Relaxed surfaces of Nb8Ru (Fmmm)

Miller indices refer to the conventional cell with roughly a = 4.6 Å, b = 9.8 Å, c = 13.8 Å. A slab's termination, or an adsorbate's site, needn't be the most stable one. Unless it was free, the lattice is the bulk crystal's, which may come from another functional.

A (001) slab (16 Nb and 2 Ru atoms), relaxed in r2SCAN+rVV10 with the first 6 atoms held:
18
Lattice="4.6231 0 0 2.3115 4.8997 0 0 0 26.2471" pbc="T T F"
Nb 0 0 11.981
Nb 2.312 1.611 11.999
Nb 4.623 3.289 11.999
Ru 2.312 0 14.248
Nb 4.623 1.588 14.248
Nb 2.312 3.311 14.248
Nb 2.312 1.562 7.407
Nb 4.623 3.338 7.407
Ru 0 0 7.57
Nb 2.312 0 9.639
Nb 4.623 1.62 9.613
Nb 2.312 3.279 9.613
Nb 0 0 16.547
Nb 2.312 1.616 16.507
Nb 4.623 3.284 16.507
Nb 2.312 0 18.828
Nb 4.623 1.626 18.765
Nb 2.312 3.274 18.765

A (001) slab (16 Nb and 2 Ru atoms), relaxed in r2SCAN+rVV10:
18
Lattice="4.6231 0 0 2.3115 4.8997 0 0 0 26.1733" pbc="T T F"
Nb 0 0 7.386
Nb 2.312 1.607 7.469
Nb 4.623 3.292 7.469
Ru 2.312 0 9.637
Nb 4.623 1.58 9.635
Nb 2.312 3.32 9.635
Nb 0 0 11.923
Nb 2.312 1.617 11.916
Nb 4.623 3.283 11.916
Nb 2.312 0 14.25
Nb 4.623 1.617 14.258
Nb 2.312 3.283 14.258
Ru 0 0 16.536
Nb 2.312 1.58 16.538
Nb 4.623 3.32 16.538
Nb 4.623 1.607 18.704
Nb 2.312 3.292 18.704
Nb 2.312 0 18.787

A (100) slab (40 Nb and 5 Ru atoms), relaxed in r2SCAN+rVV10:
45
Lattice="8.4288 0 0 2.7324 7.9736 0 0 0 24.0261" pbc="T T F"
Nb 3.782 2.702 7.378
Nb 6.51 2.686 7.418
Nb 4.651 5.288 7.418
Nb 7.38 5.272 7.378
Nb 2.783 0.015 7.455
Nb 0.916 2.628 7.455
Nb 10.245 5.346 7.455
Nb 8.379 7.959 7.455
Ru 0 0 7.651
Nb 7.497 1.305 9.702
Nb 1.893 1.352 9.69
Nb 4.694 1.366 9.691
Nb 2.814 3.997 9.691
Ru 5.581 3.987 9.678
Nb 8.347 3.976 9.691
Nb 6.467 6.607 9.691
Nb 9.268 6.621 9.69
Nb 3.664 6.669 9.702
Ru 0 0 12.013
Nb 2.768 0.005 12.013
Nb 0.902 2.617 12.013
Nb 3.746 2.676 12.013
Nb 6.509 2.688 12.013
Nb 4.653 5.286 12.013
Nb 7.416 5.298 12.013
Nb 10.259 5.356 12.013
Nb 8.393 7.969 12.013
Nb 7.497 1.305 14.324
Nb 1.893 1.352 14.336
Nb 4.694 1.366 14.336
Nb 2.814 3.997 14.336
Ru 5.581 3.987 14.348
Nb 8.347 3.976 14.336
Nb 6.467 6.607 14.336
Nb 9.268 6.621 14.336
Nb 3.664 6.669 14.324
Ru 0 0 16.375
Nb 2.783 0.015 16.571
Nb 0.916 2.628 16.571
Nb 3.782 2.702 16.648
Nb 6.51 2.686 16.608
Nb 4.651 5.288 16.608
Nb 7.38 5.272 16.648
Nb 10.245 5.346 16.571
Nb 8.379 7.959 16.571

A (133) slab (40 Nb and 5 Ru atoms), relaxed in r2SCAN+rVV10:
45
Lattice="8.4288 0 0 2.8482 7.999 0 0 0 24.0652" pbc="T T F"
Nb 1.921 1.276 7.443
Nb 7.576 1.32 7.429
Nb 6.711 6.608 7.441
Nb 3.874 6.668 7.443
Nb 4.792 1.234 7.477
Nb 5.787 3.934 7.485
Nb 2.867 3.985 7.489
Nb 9.45 6.6 7.476
Ru 8.494 3.933 7.677
Nb 1.005 2.636 9.708
Nb 3.83 2.622 9.705
Nb 1.986 5.311 9.706
Nb 4.809 5.284 9.736
Nb 7.614 5.317 9.704
Nb 2.883 7.964 9.704
Nb 5.776 7.96 9.717
Ru 8.532 7.953 9.71
Nb 6.586 2.586 9.75
Nb 4.762 1.331 12.016
Nb 7.543 1.299 12.02
Nb 2.938 3.975 12.031
Ru 5.696 3.974 12.033
Nb 8.455 3.973 12.034
Nb 3.85 6.65 12.045
Nb 6.631 6.617 12.049
Nb 9.442 6.654 12.003
Nb 1.95 1.294 12.062
Nb 6.584 2.664 14.329
Nb 4.807 5.363 14.315
Nb 8.465 7.987 14.348
Nb 0.978 2.637 14.359
Nb 3.779 2.632 14.361
Nb 1.959 5.313 14.357
Nb 7.563 5.327 14.361
Nb 2.929 7.983 14.361
Ru 5.709 7.994 14.355
Ru 2.899 4.015 16.388
Nb 1.942 1.348 16.589
Nb 4.682 1.34 16.624
Nb 7.518 1.28 16.622
Nb 5.605 4.015 16.58
Nb 8.525 3.963 16.576
Nb 3.817 6.628 16.636
Nb 6.6 6.714 16.588
Nb 9.472 6.672 16.622

A (111) slab (24 Nb and 3 Ru atoms), relaxed in r2SCAN+rVV10 with the first 9 atoms held:
27
Lattice="5.4176 0 0 0.9863 7.1699 0 0 0 25.4664" pbc="T T F"
Ru 0 0 11.391
Nb 3.961 2.352 11.389
Nb 2.443 4.818 11.392
Nb 1.457 1.952 12.704
Nb 5.418 4.391 12.73
Nb 3.981 6.758 12.742
Nb 1.437 6.363 14.039
Nb 4.431 1.559 14.052
Nb 2.974 3.999 14.077
Nb 0.537 3.5 7.531
Nb 4.486 5.966 7.513
Ru 2.004 1.142 7.729
Nb 4.977 0.805 8.694
Nb 3.402 3.166 8.682
Nb 1.972 5.579 8.676
Nb 2.441 0.386 10.046
Nb 0.959 2.798 10.053
Nb 4.943 5.208 10.053
Nb 2.002 1.125 15.406
Nb 5.878 3.593 15.39
Ru 4.419 5.968 15.387
Nb 4.968 0.746 16.725
Nb 1.967 5.5 16.744
Nb 3.43 3.151 16.785
Nb 2.449 0.356 17.945
Nb 0.93 2.879 17.875
Nb 4.798 5.371 17.89

A (011) slab (24 Nb and 3 Ru atoms), relaxed in r2SCAN+rVV10 with the first 9 atoms held:
27
Lattice="4.6231 0 0 0 8.4288 0 0 0 25.4508" pbc="T T F"
Nb 2.312 2.814 11.377
Ru 2.312 5.581 11.38
Nb 2.312 8.347 11.383
Nb 0 0.894 12.748
Nb 0 3.736 12.698
Nb 0 6.504 12.672
Nb 2.312 1.845 14.048
Nb 2.312 4.686 13.998
Nb 2.312 7.505 14.074
Nb 0 5.444 7.532
Nb 0 8.301 7.518
Ru 0 2.75 7.718
Nb 2.312 3.661 8.636
Nb 2.312 0.867 8.671
Nb 2.312 6.493 8.717
Nb 0 1.824 10.017
Nb 0 7.427 10.035
Nb 0 4.677 10.076
Ru 0 8.423 15.348
Nb 0 2.775 15.37
Nb 0 5.651 15.397
Nb 2.312 0.925 16.739
Nb 2.312 3.705 16.709
Nb 2.312 6.559 16.744
Nb 0 7.747 17.742
Nb 0 4.698 17.915
Nb 0 2.198 18.02

A (012) slab (32 Nb and 4 Ru atoms), relaxed in r2SCAN+rVV10:
36
Lattice="4.6231 0 0 2.3115 11.961 0 0 0 25.1119" pbc="T T F"
Nb 4.625 2.676 7.664
Nb 2.312 6.826 7.687
Nb 4.625 10.457 7.71
Nb 2.313 3.995 8.345
Nb 2.313 11.955 8.411
Ru 4.623 7.975 8.544
Nb 2.312 1.328 9.162
Nb 4.624 5.318 9.159
Nb 2.312 9.33 9.187
Nb 2.311 6.654 10.226
Nb 4.623 2.627 10.272
Nb 4.624 10.675 10.274
Ru 4.624 0.024 11.117
Nb 4.623 7.985 11.133
Nb 2.311 3.975 11.18
Nb 2.312 1.319 12.056
Nb 4.623 5.304 12.077
Nb 2.312 9.353 12.069
Nb 2.311 6.622 13.043
Nb 4.623 10.671 13.034
Nb 4.623 2.695 13.056
Nb 4.623 0.04 13.932
Ru 2.311 3.99 13.995
Nb 4.623 7.99 13.979
Nb 2.312 1.387 14.84
Nb 4.623 5.3 14.838
Nb 2.312 9.322 14.886
Nb 4.623 2.686 15.95
Nb 2.311 6.646 15.925
Nb 4.622 10.658 15.953
Ru 4.623 8 16.568
Nb 2.31 4.021 16.701
Nb 4.622 0.02 16.767
Nb 2.31 1.338 17.448
Nb 4.622 5.518 17.402
Nb 2.311 9.149 17.425

A (131) slab (32 Nb and 4 Ru atoms), relaxed in r2SCAN+rVV10:
36
Lattice="7.2374 0 0 -2.2148 8.197 0 0 0 24.4317" pbc="T T F"
Nb 3.452 2.005 7.585
Nb 2.764 4.658 7.556
Nb 1.98 7.405 7.642
Nb 0.667 3.238 8.231
Nb 1.415 0.413 8.293
Ru 0 5.899 8.522
Nb 5.819 1.556 9.123
Nb 5.071 4.316 9.091
Nb 4.334 6.999 9.116
Nb 3.625 0.014 10.045
Nb 2.863 2.721 10.07
Nb 2.114 5.458 10.052
Ru 0.722 1.179 10.861
Nb -0.045 3.847 10.919
Nb -0.76 6.67 10.879
Nb 5.089 2.369 11.795
Nb 4.358 5.1 11.807
Nb 3.637 7.867 11.767
Nb 2.879 0.758 12.624
Nb 2.149 3.489 12.637
Nb 1.386 6.187 12.665
Nb 0.045 2.011 13.513
Ru -0.722 4.679 13.571
Nb -1.454 7.384 13.553
Nb 5.123 0.399 14.38
Nb 4.375 3.137 14.362
Nb 3.612 5.844 14.387
Nb 2.166 1.542 15.341
Nb 1.419 4.301 15.308
Nb 0.689 7.056 15.316
Ru 5.022 8.156 15.91
Nb -1.415 5.444 16.139
Nb -0.667 2.62 16.2
Nb 3.785 3.852 16.847
Nb 3.042 6.649 16.79
Nb 4.473 1.199 16.875

A (101) slab (40 Nb and 5 Ru atoms), relaxed in r2SCAN+rVV10:
45
Lattice="7.2374 0 0 0 9.7993 0 0 0 24.9902" pbc="T T F"
Nb 5.947 0 7.596
Nb 5.936 3.31 7.622
Nb 5.936 6.489 7.622
Nb 0.732 1.595 8.115
Nb 0.732 8.204 8.115
Ru 0.646 4.9 8.31
Nb 2.885 0 8.748
Nb 2.761 3.305 8.779
Nb 2.761 6.495 8.779
Nb 5.048 4.9 9.543
Nb 5.089 1.628 9.58
Nb 5.089 8.171 9.58
Ru 0.025 0 10.351
Nb 7.234 3.285 10.356
Nb 7.234 6.514 10.356
Nb 2.112 1.602 11.02
Nb 2.157 4.9 11.027
Nb 2.112 8.197 11.02
Nb 4.305 0 11.716
Nb 4.329 3.282 11.749
Nb 4.329 6.518 11.749
Nb 6.499 1.581 12.495
Ru 6.499 4.9 12.495
Nb 6.499 8.219 12.495
Nb 1.432 3.282 13.241
Nb 1.432 6.518 13.241
Nb 1.455 0 13.274
Nb 3.649 1.602 13.971
Nb 3.603 4.9 13.964
Nb 3.649 8.197 13.971
Ru 5.736 0 14.639
Nb 5.765 3.285 14.634
Nb 5.765 6.514 14.634
Nb 0.672 1.628 15.41
Nb 0.713 4.9 15.448
Nb 0.672 8.171 15.41
Nb 2.876 0 16.243
Nb 3 3.305 16.211
Nb 3 6.495 16.211
Ru 5.114 4.9 16.68
Nb 5.029 1.595 16.875
Nb 5.029 8.204 16.875
Nb 7.052 0 17.394
Nb 7.062 3.31 17.368
Nb 7.062 6.489 17.368
